Relaxed structures from a DFT study of the aqueous cleavage of the Hf-N bond of Hf(OH)3-NHHf(OH)3 (a cluster model of the oxidised surface of a nitride of Hf) by OH⁻; 3 further explicit waters, hydrolysis

They can include metastable forms and fragments. Learned potentials proposed many of the starting structures.

The reactants' complex (14 H, 2 Hf, 1 N and 10 O atoms, charge -1, singlet), relaxed in B3LYP-D4 in a continuum of water:
27
pbc="F F F"
O -1.569 3.716 0.016
Hf -0.396 2.056 0.052
O -0.342 2.159 2.112
O 1.642 2.072 -0.08
N -1.229 0.034 0.311
Hf 0.229 -1.74 0.863
O 0.755 -0.492 2.392
O -1.171 -2.764 1.925
O 1.699 -3.148 1.096
O -0.437 -2.379 -1.037
O 1.839 -0.61 -0.403
O 0.539 -0.59 -2.811
O -0.589 1.783 -1.994
H -1.885 4.043 -0.839
H -1.072 2.296 2.73
H 2.187 2.498 0.597
H -1.773 -0.266 -0.502
H 0.433 0.429 2.456
H -1.701 -3.46 1.513
H 2.577 -3.064 0.701
H -0.125 -3.259 -1.296
H 1.939 0.355 -0.189
H 1.565 -0.607 -1.356
H 0.103 0.267 -2.569
H 0.06 -1.276 -2.274
H -1.884 0.035 1.099
H -1.393 1.914 -2.513

The products' complex (14 H, 2 Hf, 1 N and 10 O atoms, charge -1, singlet), relaxed in B3LYP-D4 in a continuum of water:
27
pbc="F F F"
O 1.836 -0.172 1.861
Hf 2.008 0.241 -0.096
O 1.046 -1.394 -0.803
O 4.031 0.37 -0.086
N 2.29 0.678 -2.462
Hf -1.963 -0.259 1.402
O -1.28 -2.032 0.581
O -2.583 0.265 -0.515
O -3.71 -0.521 2.353
O -1.292 1.698 1.549
O -0.662 -0.626 2.994
O -0.979 -0.544 -2.591
O 0.876 1.895 -0.163
H 0.974 -0.335 2.315
H 0.285 -1.712 -0.259
H 4.609 0.608 -0.823
H 2.828 -0.049 -2.941
H -1.786 -2.384 -0.166
H -2.857 1.178 -0.68
H -4.561 -0.444 1.9
H -0.931 1.964 2.407
H -1.595 -0.233 -1.881
H -0.623 -1.529 3.34
H 2.767 1.564 -2.655
H -0.199 -0.853 -2.079
H 1.383 0.726 -2.934
H 0.087 1.901 0.433
